Relaxed crystal structures

FeCl4 (Cmmm), relaxed in r2SCAN+rVV10:
{"group": "Cmmm", "cell": {"a": 7.045, "b": 9.373, "c": 3.468}, "sites": [["Fe", "2a", 0, 0, 0], ["Cl", "4h", 0.2364, 0, 0.5], ["Cl", "4i", 0, 0.2286, 0]]}

KFeCl4 (F-43m), relaxed in r2SCAN+rVV10:
{"group": "F-43m", "cell": {"a": 12.076}, "sites": [["Fe", "4a", 0, 0, 0], ["K", "4c", 0.25, 0.25, 0.25], ["Cl", "16e", 0.1049, 0.1049, 0.1049]]}

CdFeIn2Cl4 (I-4), relaxed in r2SCAN+rVV10:
{"group": "I-4", "cell": {"a": 8.178, "c": 11.949}, "sites": [["Fe", "2a", 0, 0, 0], ["Fe", "2c", 0, 0.5, 0.25], ["Cd", "4e", 0, 0, 0.2166], ["In", "8g", 0.2511, 0.1498, 0.0419], ["Cl", "8g", -0.0055, 0.286, 0.3688], ["Cl", "8g", 0.285, 1.0044, 0.3545]]}

Fe2Ga5Cl9 (I4mm), relaxed in r2SCAN+rVV10:
{"group": "I4mm", "cell": {"a": 7.975, "c": 11.48}, "sites": [["Fe", "2a", 0, 0, 0], ["Fe", "2a", 0, 0, 0.3904], ["Ga", "2a", 0, 0, 0.5932], ["Ga", "8c", 0.204, 0.204, 0.3696], ["Cl", "2a", 0, 0, 0.1908], ["Cl", "8c", 0.2075, 0.2075, 0.6879], ["Cl", "8d", 0.2926, 0, 0.9508]]}

LaFeI3Cl3 (R3), relaxed in r2SCAN+rVV10:
{"group": "R3", "cell": {"a": 7.085, "c": 18.572}, "sites": [["Fe", "3a", 0, 0, 0], ["La", "3a", 0, 0, 0.3642], ["Cl", "9b", 0.2755, 0.2758, 0.081], ["I", "9b", 0.9964, 0.3166, 0.9176]]}

FeHfI3Cl3 (Pmn21), relaxed in r2SCAN+rVV10:
{"group": "Pmn2_1", "cell": {"a": 11.519, "b": 7.103, "c": 6.22}, "sites": [["Fe", "2a", 0, 0.2153, 0], ["Hf", "2a", 0, 0.2142, 0.5022], ["Cl", "2a", 0, 0.4895, 0.2627], ["Cl", "4b", 0.1457, 0.0817, 0.2595], ["I", "2a", 0, 0.8872, 0.7661], ["I", "4b", 0.1747, 0.3776, 0.7665]]}

FeZrI3Cl3 (R3), relaxed in r2SCAN+rVV10:
{"group": "R3", "cell": {"a": 6.783, "c": 19.05}, "sites": [["Fe", "3a", 0, 0, 0], ["Zr", "3a", 0, 0, 0.341], ["Cl", "9b", 0.2785, 0.3319, 0.0762], ["I", "9b", 0.9988, 0.3321, 0.9156]]}
